Computed properties of Lu2NO (Fd-3m)

Lu2NO was derived from Sc2NO (R-3m; itself a constructed crystal) by replacing Sc by Lu, then rearranging the N and O atoms into a pattern of space group Fd-3m.

r2SCAN: meta-GGA DFT (VASP), gave the structure
PBEsol: plane-wave DFT (GPAW), relaxed for itself
SevenNet-l3i5: machine-learned potential, relaxed for itself

Computing times, on virtual CPUs of a shared Intel Xeon server
Method | k-points | One run
r2SCAN (VASP) | 7×7×7 | not given
PBEsol (GPAW) | 7×7×7 | 6.3 min on 8 CPUs
SevenNet-l3i5 | n/a | under 1 s on 1 CPU
One run is the wall time to compute the 16-atom cell from scratch, at fixed geometry with those k-points, plus any analysis of its bands, orbitals and charges, which differs between methods.

The density of states is a broadened average over interpolated bands, and can be 20% or more from the value at the Fermi level itself. The k-mesh alone can make changes of about 3% in the density of states, so its trend here is hardly resolved.

The crystal is cubic (Fd-3m). Its primitive cell in POSCAR format:
Lu2NO
1.0
6.6602 0.0038 -0.0109
3.3334 -5.766 -0.0054
-0.0067 -3.8453 -5.438
N O Lu
4 4 8
Direct
0 0.5 0.5
0 0 0.5
0.5 0.5 0.5
0 0 0
0.5 0 0.5
0 0.5 0
0.5 0 0
0.5 0.5 0
0.7535 0.4929 0.2606
0.7606 0.9929 0.2535
0.2465 0.5071 0.2535
0.2465 0.9929 0.2535
0.7535 0.4929 0.7465
0.7535 0.0071 0.7465
0.2465 0.5071 0.7394
0.2394 0.0071 0.7465

At 0 K, SevenNet-l3i5 finds no imaginary vibration at the zone centre.

Method | Formation energy (eV/atom) | Volume per atom (Å³) | Bulk modulus (GPa) | Density of states within 0.4 eV of E_F (states/eV per atom)
r2SCAN | −2.614 | 13.06 | n/a | 0.22
PBEsol | −2.465 | 12.74 | n/a | 0.22
SevenNet-l3i5 | −2.455 | 12.95 | 183 | n/a

It has no band gap in r2SCAN, and the states at the Fermi level are mainly Lu d.